Relaxed structures from a DFT study of the aqueous equilibrium [Hf(OH)4(H2O)2] + NH2OH ⇌ [Hf(NH2O)(OH)3(H2O)2] + H2O; ligand, in any protonation state: hydroxylamine

They can include metastable forms and fragments. Learned potentials proposed many of the starting structures.

A dissolved species with 12 outer waters (33 H, 1 Hf, 1 N and 18 O atoms, singlet), relaxed in B3LYP-D4 in a continuum of water:
53
pbc="F F F"
Hf -0.168 -0.454 -0.899
N -0.945 -0.637 1.442
O -0.249 0.245 2.322
H -1.942 -0.424 1.543
H -0.811 -1.585 1.809
O -1.811 1.204 -0.807
O 0.939 1.011 0.181
O 0.212 0.047 -2.764
O 1.236 -1.852 -0.532
O -1.721 -1.794 -1.103
H 0.104 0.719 -3.471
H 0.767 1.944 -0.015
H 2.198 -1.755 -0.71
H -2.703 0.791 -0.937
H -1.809 -2.543 -0.473
H 0.374 0.703 1.671
H -1.866 1.738 0.032
O 3.561 0.691 0.724
H 3.627 0.302 1.63
H 2.588 0.816 0.548
O 3.962 -1.417 -0.95
H 3.924 -0.64 -0.333
H 4.518 -2.07 -0.499
O 1.352 -1.585 3.638
H 1.078 -1.754 4.552
H 0.769 -0.859 3.314
O -1.857 2.552 1.532
H -1.387 1.914 2.103
H -2.74 2.639 1.925
O 0.863 -3.503 1.573
H 1.049 -2.905 0.8
H 1.017 -2.935 2.357
O -3.919 -0.382 -1.425
H -3.176 -1.052 -1.313
H -4.609 -0.622 -0.789
O -0.251 1.98 -4.7
H 0.42 2.678 -4.724
H -1.006 2.363 -4.182
O -2.324 2.795 -3.135
H -2.047 2.379 -2.293
H -3.08 2.23 -3.424
O -1.741 -3.922 0.781
H -2.344 -3.768 1.524
H -0.833 -3.808 1.16
O 3.843 -0.498 3.195
H 2.971 -0.898 3.43
H 4.022 0.144 3.898
O 4.9 3.075 0.517
H 4.401 2.227 0.62
H 4.498 3.676 1.161
O -4.338 0.995 -3.777
H -4.274 0.452 -2.956
H -5.239 1.353 -3.772

A dissolved species with 12 outer waters (33 H, 1 Hf, 1 N and 18 O atoms, singlet), relaxed in B3LYP-D4 in a continuum of water:
53
pbc="F F F"
Hf -0.027 -0.231 -0.895
N -0.644 -0.671 1.426
O -0.083 0.246 2.361
H -1.663 -0.624 1.541
H -0.359 -1.608 1.725
O -1.703 1.276 -0.513
O 1.117 1.097 0.277
O 0.083 0.609 -2.74
O 1.511 -1.521 -1.125
O -1.465 -1.694 -1.069
H -0.477 1.363 -2.978
H 1.216 2.004 -0.078
H 2.422 -1.2 -1.29
H -2.611 0.879 -0.574
H -1.416 -2.514 -0.528
H 0.468 0.825 1.746
H -1.654 2.11 -1.053
O -1.065 -3.948 0.568
H -1.571 -3.903 1.393
H -0.132 -3.736 0.824
O 1.483 3.48 -1.22
H 2.015 2.939 -1.861
H 2.006 4.273 -1.031
O -2.34 1.6 3.231
H -1.462 1.207 3.019
H -2.35 1.692 4.195
O 2.615 1.698 -2.942
H 1.731 1.253 -2.959
H 3.19 1.063 -2.462
O 3.517 0.345 1.123
H 3.957 1.107 1.53
H 2.619 0.679 0.823
O -1.157 3.441 -1.993
H -1.601 4.284 -1.817
H -0.214 3.576 -1.729
O 2.272 -1.355 2.97
H 2.831 -0.803 2.376
H 1.455 -0.825 3.044
O -3.826 -0.379 -0.489
H -3.069 -0.984 -0.682
H -3.932 -0.409 0.491
O 1.557 -3.254 0.996
H 1.589 -2.65 0.21
H 1.78 -2.666 1.752
O -4.083 -0.302 2.269
H -3.472 0.369 2.662
H -3.894 -1.125 2.743
O 4.032 -0.246 -1.483
H 4.89 -0.65 -1.681
H 4.046 -0.022 -0.519
O -2.534 -2.18 -3.521
H -3.459 -1.906 -3.436
H -2.142 -2.008 -2.627
